Relaxed surfaces of Fe7Si4O16 (P21/c)

Miller indices refer to the conventional cell with roughly a = 12.0 Å, b = 4.9 Å, c = 10.4 Å, beta = 90.9°. A slab's termination, or an adsorbate's site, needn't be the most stable one. Unless it was free, the lattice is the bulk crystal's, which may come from another functional.

A (001) slab (28 Fe, 64 O and 16 Si atoms, net moment 8 μB), relaxed in r2SCAN+U:
108
Lattice="9.6883 0 0 0 11.8594 0 0 0 23.9858" pbc="T T F"
O 5.75 6.291 7.246
Fe 5.053 4.611 7.441
O 0.927 6.163 7.447
Fe 0.232 10.404 7.421
Fe 5.039 10.393 7.401
Fe 0.056 4.631 7.524
O 0.865 0.336 7.574
O 5.74 0.283 7.581
O 5.813 2.879 7.59
O 0.834 2.969 7.556
O 1.093 8.756 7.658
O 5.983 8.814 7.681
Si 5.214 7.455 8.206
O 3.638 7.599 8.246
Si 0.235 1.627 8.314
Si 5.103 1.6 8.284
Si 0.368 7.45 8.322
O 8.483 7.487 8.293
O 3.495 1.619 8.44
O 8.333 1.64 8.535
O 3.753 10.488 8.921
O 8.602 10.463 8.906
O 3.932 4.467 9.046
O 8.759 4.515 9.077
Fe 2.359 0.132 9.273
Fe 7.175 0.096 9.278
Fe 2.506 8.718 9.294
Fe 7.343 8.685 9.284
Fe 7.165 3.139 9.355
Fe 2.404 3.158 9.35
O 5.764 1.587 9.82
O 0.968 1.663 9.806
O 5.753 7.398 9.827
O 0.922 7.434 9.897
O 1.247 10.476 10.308
O 6.099 10.455 10.337
Si 4.483 10.42 10.399
Si 9.32 10.424 10.392
Si 4.55 4.549 10.53
O 1.304 4.421 10.61
O 6.154 4.419 10.623
Si 9.397 4.56 10.584
O 3.838 9.074 11.084
O 8.672 9.092 11.099
O 3.775 11.657 11.208
O 8.626 11.682 11.179
O 3.746 3.33 11.339
O 8.584 3.332 11.336
O 3.905 5.797 11.37
O 8.758 5.809 11.405
Fe 4.883 7.463 11.542
Fe 4.709 1.557 11.63
Fe 9.571 1.565 11.642
Fe 0.038 7.502 11.649
Fe 2.307 10.481 12.24
Fe 2.473 4.662 12.313
Fe 7.3 4.686 12.318
Fe 7.173 10.53 12.268
O 6.315 6.327 12.641
O 1.495 6.275 12.69
O 1.309 8.76 12.748
O 1.369 0.446 12.827
O 6.222 0.493 12.82
O 6.079 8.834 12.82
O 1.375 3.075 13.025
O 6.225 3.118 13.041
Si 2.103 7.529 13.53
Si 6.918 7.561 13.505
O 3.712 7.668 13.482
O 8.508 7.678 13.468
Si 2.056 1.692 13.603
Si 6.911 1.731 13.607
O 3.671 1.684 13.718
O 8.525 1.71 13.73
O 3.468 10.443 14.081
O 8.248 10.519 14.127
O 3.47 4.639 14.153
O 8.312 4.648 14.155
Fe 4.817 0.123 14.59
Fe 9.659 0.071 14.638
Fe 0.069 3.362 14.632
Fe 4.929 3.393 14.646
Fe 4.787 8.92 14.554
Fe 9.628 8.908 14.661
O 1.476 7.563 15.021
O 6.202 7.603 14.988
O 1.287 1.656 15.097
O 6.122 1.7 15.091
O 5.917 10.433 15.368
O 1.155 10.449 15.469
O 1.254 4.395 15.621
O 6.105 4.436 15.634
Si 2.753 10.446 15.597
Si 7.525 10.472 15.618
Si 2.831 4.621 15.716
Si 7.69 4.632 15.722
O 3.638 3.246 16.225
O 8.482 3.254 16.228
O 3.504 9.117 16.203
O 3.367 11.752 16.337
O 8.176 9.19 16.353
O 8.091 11.786 16.381
Fe 2.679 1.641 16.527
Fe 7.41 7.472 16.547
Fe 7.48 1.685 16.559
Fe 2.562 7.475 16.603
O 3.271 5.775 16.714
O 8.12 5.781 16.727

A (001) slab with CO added as an adsorbate (1 C, 28 Fe, 65 O and 16 Si atoms), relaxed in r2SCAN+U with the first 34 atoms held:
110
Lattice="9.6883 0 0 0 11.8594 0 0 0 23.9858" pbc="T T F"
O 0.841 6.339 6.015
O 5.682 6.341 6.018
Fe 0.246 4.601 6.182
Fe 5.096 4.6 6.182
Fe 0.172 10.391 6.175
Fe 5.015 10.391 6.177
O 0.945 2.852 6.313
O 5.792 2.851 6.311
O 0.871 0.256 6.373
O 5.717 0.256 6.369
O 1.2 8.844 6.547
O 6.042 8.844 6.55
Si 0.404 7.462 7.04
Si 5.243 7.463 7.044
Si 0.257 1.598 7.063
Si 5.102 1.596 7.06
O 3.663 7.679 7.142
O 8.511 7.674 7.137
O 3.501 1.593 7.243
O 8.344 1.591 7.25
O 3.678 10.408 7.667
O 8.522 10.403 7.664
O 3.939 4.48 7.76
O 8.781 4.48 7.761
Fe 2.362 3.17 8.039
Fe 7.204 3.169 8.039
Fe 2.347 0.141 8.066
Fe 7.191 0.138 8.068
Fe 2.479 8.721 8.118
Fe 7.328 8.715 8.112
O 0.944 1.606 8.583
O 5.787 1.604 8.58
O 1.034 7.442 8.612
O 5.879 7.442 8.613
O 1.236 10.401 9.037
O 6.081 10.403 9.039
Si 4.465 10.384 9.143
Si 9.309 10.382 9.141
O 1.309 4.421 9.333
O 6.155 4.42 9.335
Si 4.552 4.54 9.25
Si 9.394 4.539 9.252
O 3.789 9.001 9.733
O 8.633 9 9.733
O 3.776 11.617 9.941
O 8.625 11.617 9.94
O 3.742 3.331 10.056
O 8.588 3.329 10.06
O 3.92 5.806 10.075
O 8.764 5.804 10.081
Fe 4.705 1.566 10.396
Fe 9.558 1.566 10.403
Fe 0.045 7.439 10.446
Fe 4.891 7.44 10.443
Fe 2.462 4.649 11.035
Fe 7.308 4.646 11.042
Fe 2.284 10.528 11.081
Fe 7.135 10.524 11.083
O 1.5 6.289 11.407
O 6.344 6.285 11.408
O 1.323 8.763 11.429
O 6.169 8.762 11.43
O 1.36 0.476 11.544
O 6.202 0.47 11.528
O 1.366 3.091 11.749
O 6.204 3.086 11.747
O 3.739 7.672 12.146
Si 6.976 7.55 12.235
Si 2.136 7.553 12.232
O 8.579 7.67 12.154
Si 2.045 1.71 12.35
Si 6.885 1.703 12.33
O 3.663 1.691 12.434
O 8.5 1.687 12.442
O 3.45 4.65 12.865
O 8.285 4.634 12.884
O 3.362 10.477 12.898
O 8.212 10.491 12.905
Fe 4.759 0.094 13.413
Fe 9.619 0.101 13.42
Fe 0.057 3.36 13.37
Fe 4.884 3.351 13.361
Fe 4.788 8.931 13.435
Fe 9.636 8.924 13.442
O 1.534 7.612 13.728
O 6.358 7.605 13.725
O 1.261 1.694 13.817
O 6.097 1.672 13.805
O 1.073 10.499 14.241
O 5.923 10.501 14.238
O 1.225 4.427 14.344
O 6.076 4.373 14.362
Si 2.81 4.616 14.43
Si 2.675 10.509 14.417
Si 7.525 10.494 14.423
Si 7.654 4.609 14.454
O 3.581 3.209 14.897
O 8.467 3.233 14.954
O 3.272 0.021 15.065
O 8.139 11.831 15.126
O 8.213 9.235 15.17
O 3.366 9.264 15.185
Fe 7.415 1.691 15.291
Fe 2.717 7.491 15.286
Fe 7.524 7.483 15.293
Fe 2.522 1.714 15.446
O 3.254 5.73 15.466
O 8.079 5.734 15.485
C 1.178 2.213 16.976
O 0.457 2.516 17.781

A (001) slab with CO added as an adsorbate (1 C, 28 Fe, 65 O and 16 Si atoms), relaxed in r2SCAN+U with the first 34 atoms held:
110
Lattice="9.6883 0 0 0 11.8594 0 0 0 23.9858" pbc="T T F"
O 0.841 6.339 6.015
O 5.682 6.341 6.018
Fe 0.246 4.601 6.182
Fe 5.096 4.6 6.182
Fe 0.172 10.391 6.175
Fe 5.015 10.391 6.177
O 0.945 2.852 6.313
O 5.792 2.851 6.311
O 0.871 0.256 6.373
O 5.717 0.256 6.369
O 1.2 8.844 6.547
O 6.042 8.844 6.55
Si 0.404 7.462 7.04
Si 5.243 7.463 7.044
Si 0.257 1.598 7.063
Si 5.102 1.596 7.06
O 3.663 7.679 7.142
O 8.511 7.674 7.137
O 3.501 1.593 7.243
O 8.344 1.591 7.25
O 3.678 10.408 7.667
O 8.522 10.403 7.664
O 3.939 4.48 7.76
O 8.781 4.48 7.761
Fe 2.362 3.17 8.039
Fe 7.204 3.169 8.039
Fe 2.347 0.141 8.066
Fe 7.191 0.138 8.068
Fe 2.479 8.721 8.118
Fe 7.328 8.715 8.112
O 0.944 1.606 8.583
O 5.787 1.604 8.58
O 1.034 7.442 8.612
O 5.879 7.442 8.613
O 1.237 10.401 9.037
O 6.08 10.403 9.039
Si 4.465 10.384 9.143
Si 9.309 10.381 9.141
Si 4.551 4.541 9.25
O 1.31 4.421 9.334
O 6.154 4.42 9.334
Si 9.395 4.541 9.253
O 3.789 9.002 9.734
O 8.633 8.999 9.734
O 3.775 11.616 9.942
O 8.624 11.615 9.94
O 3.742 3.331 10.054
O 8.587 3.33 10.06
O 3.921 5.807 10.074
O 8.764 5.805 10.081
Fe 4.705 1.567 10.398
Fe 9.553 1.565 10.397
Fe 0.045 7.439 10.447
Fe 4.892 7.44 10.443
Fe 7.299 4.645 11.039
Fe 2.469 4.651 11.04
Fe 2.291 10.524 11.085
Fe 7.131 10.523 11.082
O 1.5 6.288 11.411
O 6.344 6.288 11.407
O 1.324 8.763 11.431
O 6.169 8.762 11.432
O 1.353 0.468 11.54
O 6.204 0.469 11.522
O 1.366 3.084 11.742
O 6.2 3.085 11.749
O 3.74 7.674 12.147
Si 6.977 7.55 12.237
Si 2.137 7.552 12.234
O 8.581 7.67 12.156
Si 2.044 1.703 12.338
Si 6.881 1.702 12.326
O 3.657 1.678 12.427
O 8.498 1.688 12.434
O 3.453 4.649 12.864
O 8.275 4.639 12.884
O 3.362 10.482 12.911
O 8.206 10.48 12.903
Fe 0.041 3.367 13.337
Fe 4.755 0.1 13.43
Fe 9.608 0.087 13.4
Fe 4.878 3.338 13.389
Fe 4.787 8.932 13.44
Fe 9.639 8.924 13.446
O 1.537 7.614 13.731
O 6.361 7.603 13.728
O 1.24 1.682 13.802
O 6.102 1.663 13.805
O 1.075 10.508 14.245
O 5.921 10.5 14.244
O 1.222 4.409 14.327
O 6.081 4.356 14.385
Si 2.812 4.592 14.43
Si 2.677 10.516 14.432
Si 7.523 10.491 14.425
Si 7.656 4.603 14.461
O 3.578 3.186 14.884
O 8.481 3.229 14.947
O 3.273 0.032 15.081
O 8.143 11.831 15.116
O 8.211 9.235 15.174
O 3.362 9.263 15.195
Fe 7.419 1.691 15.292
Fe 2.727 7.481 15.283
Fe 7.534 7.477 15.291
Fe 2.377 1.673 15.428
O 3.228 5.711 15.475
O 8.095 5.73 15.484
C 1.289 2.89 16.88
O 0.764 3.528 17.638

A (001) slab with CO added as an adsorbate (1 C, 28 Fe, 65 O and 16 Si atoms), relaxed in r2SCAN+U with the first 34 atoms held:
110
Lattice="9.6883 0 0 0 11.8594 0 0 0 23.9858" pbc="T T F"
O 0.841 6.339 6.015
O 5.682 6.341 6.018
Fe 0.246 4.601 6.182
Fe 5.096 4.6 6.182
Fe 0.172 10.391 6.175
Fe 5.015 10.391 6.177
O 0.945 2.852 6.313
O 5.792 2.851 6.311
O 0.871 0.256 6.373
O 5.717 0.256 6.369
O 1.2 8.844 6.547
O 6.042 8.844 6.55
Si 0.404 7.462 7.04
Si 5.243 7.463 7.044
Si 0.257 1.598 7.063
Si 5.102 1.596 7.06
O 3.663 7.679 7.142
O 8.511 7.674 7.137
O 3.501 1.593 7.243
O 8.344 1.591 7.25
O 3.678 10.408 7.667
O 8.522 10.403 7.664
O 3.939 4.48 7.76
O 8.781 4.48 7.761
Fe 2.362 3.17 8.039
Fe 7.204 3.169 8.039
Fe 2.347 0.141 8.066
Fe 7.191 0.138 8.068
Fe 2.479 8.721 8.118
Fe 7.328 8.715 8.112
O 0.944 1.606 8.583
O 5.787 1.604 8.58
O 1.034 7.442 8.612
O 5.879 7.442 8.613
O 1.236 10.401 9.036
O 6.081 10.403 9.039
Si 4.465 10.384 9.143
Si 9.309 10.381 9.141
O 1.309 4.421 9.333
O 6.155 4.419 9.336
Si 4.552 4.54 9.25
Si 9.394 4.539 9.252
O 3.79 9.001 9.732
O 8.633 8.999 9.732
O 3.776 11.617 9.941
O 8.625 11.616 9.94
O 3.742 3.331 10.056
O 8.587 3.329 10.061
O 3.921 5.807 10.075
O 8.764 5.804 10.081
Fe 4.704 1.566 10.396
Fe 9.557 1.566 10.402
Fe 0.046 7.439 10.445
Fe 4.891 7.44 10.442
Fe 2.462 4.649 11.035
Fe 7.306 4.645 11.042
Fe 2.284 10.529 11.082
Fe 7.134 10.525 11.084
O 1.5 6.289 11.407
O 6.345 6.285 11.407
O 1.323 8.762 11.426
O 6.17 8.761 11.428
O 1.358 0.476 11.543
O 6.201 0.47 11.527
O 1.364 3.091 11.747
O 6.202 3.086 11.747
O 3.739 7.672 12.145
Si 6.976 7.549 12.234
Si 2.136 7.553 12.231
O 8.58 7.671 12.153
Si 2.043 1.71 12.348
Si 6.882 1.702 12.33
O 3.66 1.69 12.435
O 8.497 1.686 12.442
O 3.449 4.647 12.865
O 8.282 4.635 12.882
O 3.362 10.474 12.898
O 8.211 10.492 12.906
Fe 4.758 0.093 13.415
Fe 9.616 0.102 13.419
Fe 4.879 3.346 13.366
Fe 0.055 3.362 13.367
Fe 4.788 8.929 13.437
Fe 9.635 8.924 13.442
O 1.535 7.616 13.727
O 6.36 7.605 13.725
O 1.258 1.694 13.815
O 6.095 1.669 13.805
O 1.072 10.501 14.238
O 5.923 10.501 14.24
O 1.22 4.432 14.337
O 6.073 4.364 14.364
Si 2.805 4.615 14.429
Si 2.674 10.509 14.417
Si 7.525 10.494 14.425
Si 7.651 4.606 14.452
O 3.57 3.205 14.898
O 8.466 3.232 14.95
O 3.272 0.023 15.061
O 8.14 11.832 15.127
O 8.213 9.236 15.171
O 3.363 9.266 15.19
Fe 7.412 1.692 15.292
Fe 2.718 7.491 15.284
Fe 7.524 7.483 15.294
Fe 2.511 1.709 15.45
O 3.253 5.73 15.462
O 8.073 5.733 15.481
C 1.123 2.105 16.97
O 0.352 2.325 17.756

A (001) slab with H2O added as an adsorbate (28 Fe, 2 H, 65 O and 16 Si atoms), relaxed in r2SCAN+U with the first 34 atoms held:
111
Lattice="9.6883 0 0 0 11.8594 0 0 0 23.9858" pbc="T T F"
O 0.841 6.339 6.015
O 5.682 6.341 6.018
Fe 0.246 4.601 6.182
Fe 5.096 4.6 6.182
Fe 0.172 10.391 6.175
Fe 5.015 10.391 6.177
O 0.945 2.852 6.313
O 5.792 2.851 6.311
O 0.871 0.256 6.373
O 5.717 0.256 6.369
O 1.2 8.844 6.547
O 6.042 8.844 6.55
Si 0.404 7.462 7.04
Si 5.243 7.463 7.044
Si 0.257 1.598 7.063
Si 5.102 1.596 7.06
O 3.663 7.679 7.142
O 8.511 7.674 7.137
O 3.501 1.593 7.243
O 8.344 1.591 7.25
O 3.678 10.408 7.667
O 8.522 10.403 7.664
O 3.939 4.48 7.76
O 8.781 4.48 7.761
Fe 2.362 3.17 8.039
Fe 7.204 3.169 8.039
Fe 2.347 0.141 8.066
Fe 7.191 0.138 8.068
Fe 2.479 8.721 8.118
Fe 7.328 8.715 8.112
O 0.944 1.606 8.583
O 5.787 1.604 8.58
O 1.034 7.442 8.612
O 5.879 7.442 8.613
O 1.236 10.4 9.035
O 6.08 10.402 9.04
Si 4.465 10.384 9.143
Si 9.309 10.38 9.141
Si 4.554 4.541 9.248
O 1.311 4.426 9.33
O 6.157 4.419 9.336
Si 9.396 4.54 9.253
O 3.79 9 9.732
O 8.633 8.997 9.732
O 3.773 11.616 9.94
O 8.625 11.614 9.939
O 3.745 3.333 10.052
O 8.591 3.33 10.067
O 3.925 5.81 10.07
O 8.764 5.802 10.086
Fe 4.699 1.567 10.399
Fe 9.56 1.56 10.397
Fe 0.045 7.439 10.445
Fe 4.891 7.444 10.444
Fe 7.296 4.643 11.04
Fe 2.478 4.656 11.034
Fe 2.283 10.53 11.086
Fe 7.127 10.529 11.084
O 1.504 6.29 11.406
O 6.343 6.284 11.408
O 1.32 8.763 11.42
O 6.168 8.761 11.437
O 1.359 0.475 11.54
O 6.205 0.483 11.507
O 1.385 3.086 11.723
O 6.196 3.102 11.769
O 3.738 7.677 12.146
Si 6.973 7.546 12.24
Si 2.134 7.558 12.23
O 8.577 7.668 12.158
Si 2.049 1.705 12.348
Si 6.875 1.708 12.326
O 3.664 1.686 12.435
O 8.492 1.702 12.443
O 8.265 4.622 12.908
O 3.492 4.667 12.858
O 3.348 10.478 12.909
O 8.2 10.497 12.904
Fe 0.066 3.366 13.292
Fe 4.732 0.102 13.44
Fe 9.607 0.108 13.425
Fe 4.887 3.345 13.417
Fe 4.779 8.934 13.441
Fe 9.626 8.932 13.44
O 1.53 7.625 13.723
O 6.352 7.586 13.73
O 1.237 1.709 13.797
O 6.096 1.654 13.804
O 1.21 4.488 14.227
O 1.055 10.5 14.238
O 5.908 10.499 14.231
Si 2.795 4.624 14.4
Si 2.657 10.518 14.428
Si 7.51 10.504 14.42
O 6.131 4.269 14.478
Si 7.697 4.595 14.496
O 3.544 3.22 14.883
O 8.566 3.236 15.005
O 3.236 0.037 15.07
O 8.114 11.85 15.113
O 8.196 9.244 15.169
O 3.351 9.273 15.197
Fe 7.411 1.72 15.29
Fe 2.702 7.501 15.286
Fe 7.526 7.484 15.291
Fe 2.43 1.715 15.494
O 3.195 5.726 15.473
O 8.118 5.741 15.504
H 0.249 3.07 16.087
O 0.995 2.742 16.654
H 1.319 3.524 17.116

A (001) slab with H2O added as an adsorbate (28 Fe, 2 H, 65 O and 16 Si atoms), relaxed in r2SCAN+U with the first 34 atoms held:
111
Lattice="9.6883 0 0 0 11.8594 0 0 0 23.9858" pbc="T T F"
O 0.841 6.339 6.015
O 5.682 6.341 6.018
Fe 0.246 4.601 6.182
Fe 5.096 4.6 6.182
Fe 0.172 10.391 6.175
Fe 5.015 10.391 6.177
O 0.945 2.852 6.313
O 5.792 2.851 6.311
O 0.871 0.256 6.373
O 5.717 0.256 6.369
O 1.2 8.844 6.547
O 6.042 8.844 6.55
Si 0.404 7.462 7.04
Si 5.243 7.463 7.044
Si 0.257 1.598 7.063
Si 5.102 1.596 7.06
O 3.663 7.679 7.142
O 8.511 7.674 7.137
O 3.501 1.593 7.243
O 8.344 1.591 7.25
O 3.678 10.408 7.667
O 8.522 10.403 7.664
O 3.939 4.48 7.76
O 8.781 4.48 7.761
Fe 2.362 3.17 8.039
Fe 7.204 3.169 8.039
Fe 2.347 0.141 8.066
Fe 7.191 0.138 8.068
Fe 2.479 8.721 8.118
Fe 7.328 8.715 8.112
O 0.944 1.606 8.583
O 5.787 1.604 8.58
O 1.034 7.442 8.612
O 5.879 7.442 8.613
O 1.234 10.407 9.038
O 6.079 10.409 9.038
Si 4.465 10.385 9.144
Si 9.307 10.383 9.142
Si 4.558 4.54 9.248
Si 9.401 4.54 9.248
O 1.316 4.42 9.333
O 6.16 4.42 9.332
O 3.787 9.003 9.732
O 8.629 9.001 9.731
O 3.776 11.617 9.946
O 8.62 11.615 9.944
O 3.752 3.329 10.059
O 8.597 3.329 10.056
O 3.923 5.805 10.073
O 8.766 5.808 10.067
Fe 4.71 1.563 10.402
Fe 9.552 1.563 10.399
Fe 4.889 7.445 10.447
Fe 0.03 7.448 10.451
Fe 2.477 4.659 11.027
Fe 7.324 4.664 11.03
Fe 2.281 10.523 11.085
Fe 7.128 10.522 11.092
O 1.491 6.277 11.409
O 6.339 6.281 11.417
O 1.315 8.758 11.409
O 6.164 8.758 11.403
O 1.358 0.483 11.543
O 6.201 0.482 11.549
O 1.39 3.106 11.766
O 6.231 3.101 11.758
O 3.716 7.674 12.146
Si 2.114 7.554 12.223
Si 6.955 7.557 12.249
O 8.561 7.668 12.159
Si 2.053 1.71 12.343
Si 6.902 1.711 12.341
O 8.515 1.682 12.448
O 3.667 1.686 12.456
O 8.348 4.64 12.835
O 3.507 4.654 12.866
O 3.352 10.488 12.912
O 8.182 10.485 12.922
Fe 4.766 0.105 13.428
Fe 9.602 0.083 13.415
Fe 0.108 3.404 13.378
Fe 4.976 3.407 13.375
Fe 4.763 8.926 13.452
Fe 9.564 8.88 13.516
O 1.489 7.596 13.712
O 6.312 7.636 13.715
O 1.261 1.697 13.821
O 6.124 1.711 13.826
O 1.052 10.488 14.234
O 5.893 10.524 14.266
O 1.31 4.434 14.378
O 6.145 4.475 14.354
Si 2.889 4.642 14.428
Si 7.736 4.701 14.414
Si 2.653 10.503 14.425
Si 7.496 10.483 14.443
O 8.507 3.304 14.938
O 3.688 3.278 14.958
O 3.264 11.846 15.116
O 8.133 11.823 15.133
O 3.325 9.248 15.189
O 8.139 9.194 15.173
Fe 2.623 1.735 15.281
Fe 7.512 1.723 15.272
O 8.228 5.878 15.333
Fe 2.597 7.514 15.296
O 3.366 5.802 15.425
Fe 7.251 7.499 15.508
H 4.856 6.313 16.027
O 5.503 6.877 16.537
H 5.593 6.448 17.391

A (001) slab with H2O added as an adsorbate (28 Fe, 2 H, 65 O and 16 Si atoms), relaxed in r2SCAN+U with the first 34 atoms held:
111
Lattice="9.6883 0 0 0 11.8594 0 0 0 23.9858" pbc="T T F"
O 0.841 6.339 6.015
O 5.682 6.341 6.018
Fe 0.246 4.601 6.182
Fe 5.096 4.6 6.182
Fe 0.172 10.391 6.175
Fe 5.015 10.391 6.177
O 0.945 2.852 6.313
O 5.792 2.851 6.311
O 0.871 0.256 6.373
O 5.717 0.256 6.369
O 1.2 8.844 6.547
O 6.042 8.844 6.55
Si 0.404 7.462 7.04
Si 5.243 7.463 7.044
Si 0.257 1.598 7.063
Si 5.102 1.596 7.06
O 3.663 7.679 7.142
O 8.511 7.674 7.137
O 3.501 1.593 7.243
O 8.344 1.591 7.25
O 3.678 10.408 7.667
O 8.522 10.403 7.664
O 3.939 4.48 7.76
O 8.781 4.48 7.761
Fe 2.362 3.17 8.039
Fe 7.204 3.169 8.039
Fe 2.347 0.141 8.066
Fe 7.191 0.138 8.068
Fe 2.479 8.721 8.118
Fe 7.328 8.715 8.112
O 0.944 1.606 8.583
O 5.787 1.604 8.58
O 1.034 7.442 8.612
O 5.879 7.442 8.613
O 1.237 10.4 9.036
O 6.08 10.401 9.039
Si 4.465 10.384 9.143
Si 9.31 10.38 9.14
Si 4.554 4.542 9.248
O 1.311 4.427 9.33
O 6.157 4.42 9.335
Si 9.395 4.542 9.253
O 3.79 9.001 9.733
O 8.633 8.998 9.733
O 3.773 11.616 9.939
O 8.626 11.615 9.938
O 3.745 3.333 10.052
O 8.591 3.332 10.068
O 3.925 5.81 10.071
O 8.764 5.803 10.087
Fe 4.699 1.566 10.397
Fe 9.559 1.561 10.396
Fe 0.045 7.441 10.448
Fe 4.892 7.445 10.445
Fe 7.294 4.645 11.039
Fe 2.477 4.656 11.032
Fe 2.286 10.53 11.09
Fe 7.13 10.527 11.083
O 1.504 6.289 11.41
O 6.344 6.286 11.411
O 1.32 8.763 11.426
O 6.169 8.762 11.438
O 1.356 0.474 11.543
O 6.211 0.481 11.498
O 1.382 3.087 11.719
O 6.197 3.099 11.764
O 3.739 7.676 12.147
Si 6.974 7.548 12.242
Si 2.135 7.557 12.233
O 8.579 7.671 12.163
Si 2.047 1.707 12.347
Si 6.879 1.705 12.319
O 3.662 1.686 12.428
O 8.495 1.704 12.44
O 8.256 4.622 12.912
O 3.489 4.657 12.859
O 3.35 10.477 12.911
O 8.208 10.498 12.902
Fe 0.061 3.372 13.287
Fe 4.729 0.104 13.447
Fe 9.613 0.106 13.419
Fe 4.884 3.33 13.406
Fe 4.779 8.939 13.443
Fe 9.638 8.936 13.444
O 1.538 7.624 13.73
O 6.352 7.589 13.733
O 6.097 1.647 13.794
O 1.23 1.721 13.795
O 1.208 4.481 14.237
O 1.061 10.511 14.246
O 5.915 10.5 14.232
Si 2.796 4.604 14.401
Si 2.665 10.537 14.436
Si 7.516 10.506 14.418
O 6.121 4.252 14.48
Si 7.685 4.589 14.498
O 3.533 3.183 14.866
O 8.557 3.231 15.006
O 3.246 0.062 15.064
O 8.12 11.854 15.11
O 8.204 9.246 15.167
O 3.353 9.278 15.198
Fe 7.398 1.716 15.288
Fe 2.733 7.492 15.277
Fe 7.537 7.486 15.287
Fe 2.352 1.745 15.53
O 3.202 5.705 15.475
O 8.101 5.735 15.508
H 0.164 3.047 16.099
O 0.909 2.727 16.685
H 1.278 3.536 17.059

A (001) slab with H2O added as an adsorbate (28 Fe, 2 H, 65 O and 16 Si atoms), relaxed in r2SCAN+U with the first 34 atoms held:
111
Lattice="9.6883 0 0 0 11.8594 0 0 0 23.9858" pbc="T T F"
O 0.841 6.339 6.015
O 5.682 6.341 6.018
Fe 0.246 4.601 6.182
Fe 5.096 4.6 6.182
Fe 0.172 10.391 6.175
Fe 5.015 10.391 6.177
O 0.945 2.852 6.313
O 5.792 2.851 6.311
O 0.871 0.256 6.373
O 5.717 0.256 6.369
O 1.2 8.844 6.547
O 6.042 8.844 6.55
Si 0.404 7.462 7.04
Si 5.243 7.463 7.044
Si 0.257 1.598 7.063
Si 5.102 1.596 7.06
O 3.663 7.679 7.142
O 8.511 7.674 7.137
O 3.501 1.593 7.243
O 8.344 1.591 7.25
O 3.678 10.408 7.667
O 8.522 10.403 7.664
O 3.939 4.48 7.76
O 8.781 4.48 7.761
Fe 2.362 3.17 8.039
Fe 7.204 3.169 8.039
Fe 2.347 0.141 8.066
Fe 7.191 0.138 8.068
Fe 2.479 8.721 8.118
Fe 7.328 8.715 8.112
O 0.944 1.606 8.583
O 5.787 1.604 8.58
O 1.034 7.442 8.612
O 5.879 7.442 8.613
O 1.234 10.407 9.039
O 6.08 10.409 9.039
Si 4.465 10.386 9.144
Si 9.306 10.384 9.142
Si 4.558 4.539 9.248
Si 9.402 4.539 9.248
O 1.317 4.419 9.334
O 6.16 4.419 9.332
O 3.786 9.005 9.732
O 8.628 9.003 9.731
O 3.776 11.619 9.946
O 8.62 11.617 9.944
O 3.753 3.329 10.06
O 8.598 3.329 10.057
O 3.923 5.805 10.072
O 8.767 5.808 10.066
Fe 4.711 1.563 10.404
Fe 9.554 1.563 10.401
Fe 4.888 7.446 10.442
Fe 0.027 7.449 10.452
Fe 2.479 4.659 11.028
Fe 7.326 4.666 11.028
Fe 2.277 10.526 11.086
Fe 7.128 10.525 11.093
O 1.494 6.278 11.406
O 6.337 6.282 11.409
O 1.314 8.759 11.405
O 6.16 8.76 11.404
O 1.36 0.486 11.545
O 6.202 0.487 11.557
O 1.394 3.108 11.772
O 6.235 3.107 11.768
O 3.715 7.679 12.146
Si 2.113 7.557 12.219
Si 6.949 7.555 12.247
O 8.554 7.667 12.156
Si 2.055 1.711 12.348
Si 6.905 1.715 12.348
O 3.669 1.69 12.462
O 8.519 1.684 12.455
O 8.356 4.638 12.83
O 3.516 4.66 12.873
O 3.346 10.505 12.914
O 8.185 10.484 12.916
Fe 4.77 0.112 13.433
Fe 9.603 0.073 13.42
Fe 0.113 3.404 13.383
Fe 4.993 3.422 13.39
Fe 4.759 8.943 13.432
Fe 9.555 8.867 13.527
O 1.485 7.595 13.707
O 6.292 7.624 13.707
O 1.263 1.696 13.826
O 6.134 1.718 13.837
O 1.053 10.485 14.249
O 5.893 10.514 14.252
O 1.318 4.435 14.382
O 6.161 4.501 14.363
Si 2.895 4.648 14.432
Si 7.755 4.728 14.411
Si 2.654 10.507 14.429
Si 7.498 10.453 14.439
O 8.513 3.324 14.949
O 3.7 3.29 14.97
O 8.122 9.145 15.145
O 3.27 11.848 15.124
O 8.131 11.798 15.136
O 3.331 9.247 15.185
Fe 2.637 1.74 15.281
Fe 7.548 1.715 15.262
O 8.258 5.929 15.297
Fe 2.574 7.524 15.296
O 3.361 5.814 15.43
Fe 7.108 7.45 15.539
H 4.77 6.299 16.073
O 5.426 6.831 16.622
H 5.634 6.266 17.371
